Relaxed surfaces of Sc3Bi2Te (C2/m)

Miller indices refer to the conventional cell with roughly a = 7.3 Å, b = 12.7 Å, c = 7.3 Å, beta = 109.5°. A slab's termination, or an adsorbate's site, needn't be the most stable one. Unless it was free, the lattice is the bulk crystal's, which may come from another functional.

A (131) slab (16 Bi, 24 Sc and 8 Te atoms), relaxed in r2SCAN+rVV10:
48
Lattice="9.3989 0 0 3.7639 11.2766 0 0 0 23.8443" pbc="T T F"
Bi 6.567 0.935 7.218
Bi 0.965 2.819 7.22
Bi 8.463 6.584 7.216
Bi 6.573 10.338 7.217
Te 4.694 4.707 7.341
Te 2.817 8.44 7.334
Sc 9.401 0.035 7.685
Sc 3.754 1.84 7.712
Sc 7.559 3.742 7.699
Sc 11.227 5.61 7.717
Sc 5.69 7.542 7.711
Sc 9.362 9.415 7.708
Sc 6.586 0.948 10.291
Sc 10.335 2.819 10.297
Sc 4.707 4.7 10.334
Sc 8.454 6.568 10.293
Sc 2.824 8.457 10.327
Sc 6.577 10.337 10.287
Te 3.76 1.878 10.549
Te 9.401 9.398 10.546
Bi 13.161 11.275 10.538
Bi 7.518 3.758 10.562
Bi 1.881 5.638 10.567
Bi 5.643 7.519 10.554
Bi 6.582 0.942 13.282
Te 10.34 2.822 13.296
Bi 4.703 4.702 13.306
Te 8.463 6.578 13.299
Bi 2.822 8.458 13.291
Bi 6.583 10.338 13.277
Sc 9.393 0 13.51
Sc 3.765 1.881 13.547
Sc 5.641 7.52 13.517
Sc 7.514 3.751 13.554
Sc 1.888 5.639 13.557
Sc 9.41 9.409 13.551
Sc 6.541 0.958 16.145
Sc 10.346 2.86 16.133
Sc 8.502 6.561 16.136
Sc 12.173 8.434 16.133
Sc 6.637 10.366 16.127
Sc 4.699 4.665 16.159
Te 5.648 7.537 16.51
Te 3.771 11.27 16.503
Bi 3.735 1.881 16.624
Bi 7.533 3.765 16.626
Bi 1.892 5.639 16.627
Bi 9.401 9.392 16.628

A (10-1) slab (16 Bi, 24 Sc and 8 Te atoms), relaxed in r2SCAN+rVV10:
48
Lattice="8.4045 0 0 0 12.6097 0 0 0 23.8458" pbc="T T F"
Bi 0.007 0 7.226
Bi 4.183 0 7.212
Bi 0 4.187 7.213
Bi 0 8.422 7.213
Te 4.192 4.224 7.341
Te 4.192 8.386 7.341
Sc 2.076 2.073 7.711
Sc 6.316 2.071 7.686
Sc 2.03 6.305 7.717
Sc 6.367 6.305 7.725
Sc 2.076 10.536 7.711
Sc 6.316 10.539 7.686
Sc 4.205 0 10.286
Sc 8.396 0 10.292
Sc 4.207 4.209 10.335
Sc 8.396 4.205 10.294
Sc 4.207 8.401 10.335
Sc 8.396 8.405 10.294
Te 2.1 2.1 10.548
Bi 6.3 2.103 10.54
Te 2.1 10.51 10.548
Bi 6.3 10.507 10.54
Bi 2.098 6.305 10.568
Bi 6.302 6.305 10.576
Bi 0.008 0 13.278
Bi 4.209 0 13.27
Te 0.006 4.205 13.298
Bi 4.211 4.202 13.306
Te 0.006 8.405 13.298
Bi 4.211 8.408 13.306
Sc 6.304 2.096 13.511
Sc 6.304 10.514 13.511
Sc 2.115 2.1 13.551
Sc 2.115 6.305 13.554
Sc 6.306 6.305 13.56
Sc 2.115 10.51 13.551
Sc 0.076 0 16.128
Sc 4.144 0 16.121
Sc 0.031 4.232 16.135
Sc 0.031 8.378 16.135
Sc 4.195 4.234 16.16
Sc 4.195 8.375 16.16
Te 6.319 2.081 16.505
Te 6.319 10.529 16.505
Bi 2.107 2.118 16.632
Bi 2.099 6.305 16.62
Bi 6.328 6.305 16.634
Bi 2.107 10.492 16.632
